Relaxed structures: P-3m1 MgI2(0001) on R-3m RbSmO2(0001)

3 cells of MgI2(0001) on 4 of RbSmO2(0001), with [01-10] along [1-210]; the film is strained by −0.7% and −0.7% in the plane and +0.6% along its normal. The learned potential PET-MAD placed the film on the substrate, for up to three pairs of terminations. DFT then relaxed up to 6 Å on each side of the interface, with the rest of the substrate held and the rest of the film rigid, and the same atoms of each slab alone.

The interface (18 I, 9 Mg, 24 O, 12 Rb and 12 Sm atoms), relaxed in r2SCAN+rVV10:
75
Lattice="-7.1441 0 0 3.572 -6.1869 0 0 0 53.76" pbc="T T F"
Rb -1.916 -3.172 7.09
Rb -3.702 -0.078 7.09
O -0.075 -4.167 8.9
O -1.861 -1.074 8.9
O -3.53 -4.099 9.021
O -5.316 -1.005 9.021
Sm 1.796 -5.149 9.973
Sm 0.011 -2.055 9.973
Sm -1.805 -5.165 10.109
Sm -3.591 -2.072 10.109
O 1.744 -3.116 11.146
O -0.042 -0.023 11.146
O 0.021 -6.173 11.198
O -1.765 -3.08 11.198
Rb -3.572 -4.125 13.231
Rb 0 -4.125 13.231
Rb -5.358 -1.031 13.231
Rb -1.786 -1.031 13.231
O -1.786 -5.156 15.304
O 1.786 -5.156 15.304
O -3.572 -2.062 15.304
O 0 -2.062 15.304
Sm -1.786 -3.094 16.483
Sm 1.786 -3.094 16.483
Sm -3.572 0 16.483
Sm 0 0 16.483
O -3.572 -4.125 17.662
O 0 -4.125 17.662
O -5.358 -1.031 17.662
O -1.786 -1.031 17.662
Rb -1.786 -5.156 19.734
Rb 1.786 -5.156 19.734
Rb -3.572 -2.062 19.734
Rb 0 -2.062 19.734
O -3.526 -6.165 21.834
O -5.311 -3.073 21.834
O -1.825 -3.121 21.761
O -3.611 -0.028 21.759
Sm 0.007 -4.127 22.886
Sm -1.78 -1.032 22.886
Sm -3.591 -4.141 23.066
Sm -5.375 -1.047 23.072
O 1.724 -5.197 24.059
O -0.062 -2.104 24.054
O -1.699 -5.113 24.197
O -3.487 -2.017 24.197
Rb -1.667 -3.032 25.926
Rb 0.139 -6.114 25.959
I 1.903 -5.12 29.633
I -5.243 -0.995 29.632
I -1.669 -3.059 29.679
Mg -2.866 -5.135 31.34
Mg 0.725 -3.06 31.34
Mg -2.872 -0.981 31.343
I -0.481 -5.118 33.013
I -4.053 -3.061 33.01
I -0.48 -0.996 33.008
I 1.895 -5.128 36.566
I -1.677 -3.066 36.566
I -5.249 -1.004 36.566
Mg -2.867 -5.128 38.242
Mg 0.705 -3.066 38.242
Mg -2.867 -1.004 38.242
I -0.486 -5.128 39.917
I -4.058 -3.066 39.917
I -0.486 -1.004 39.917
I 1.892 -5.135 43.44
I -1.68 -3.073 43.44
I -5.252 -1.01 43.44
Mg -2.871 -5.136 45.111
Mg 0.701 -3.073 45.111
Mg -2.871 -1.011 45.111
I -0.489 -5.134 46.774
I -4.061 -3.072 46.774
I -0.489 -1.009 46.774

The strained slab of P-3m1 MgI2(0001) alone (18 I and 9 Mg atoms), relaxed in r2SCAN+rVV10:
27
Lattice="-7.1441 0 0 3.572 -6.1869 0 0 0 30.24" pbc="T T F"
I 1.89 -5.138 6.587
I -1.682 -3.076 6.587
I -5.254 -1.014 6.587
Mg -2.872 -5.136 8.256
Mg 0.7 -3.074 8.256
Mg -2.872 -1.012 8.256
I -0.492 -5.137 9.927
I -4.064 -3.075 9.927
I -0.492 -1.013 9.927
I 1.89 -5.136 13.445
I -1.682 -3.074 13.445
I -5.254 -1.012 13.445
Mg -2.872 -5.136 15.121
Mg 0.7 -3.074 15.121
Mg -2.872 -1.012 15.121
I -0.491 -5.136 16.796
I -4.063 -3.074 16.796
I -0.491 -1.012 16.796
I 1.887 -5.143 20.319
I -1.685 -3.08 20.319
I -5.257 -1.018 20.319
Mg -2.876 -5.143 21.99
Mg 0.696 -3.081 21.99
Mg -2.877 -1.019 21.99
I -0.494 -5.141 23.653
I -4.066 -3.079 23.653
I -0.494 -1.017 23.653
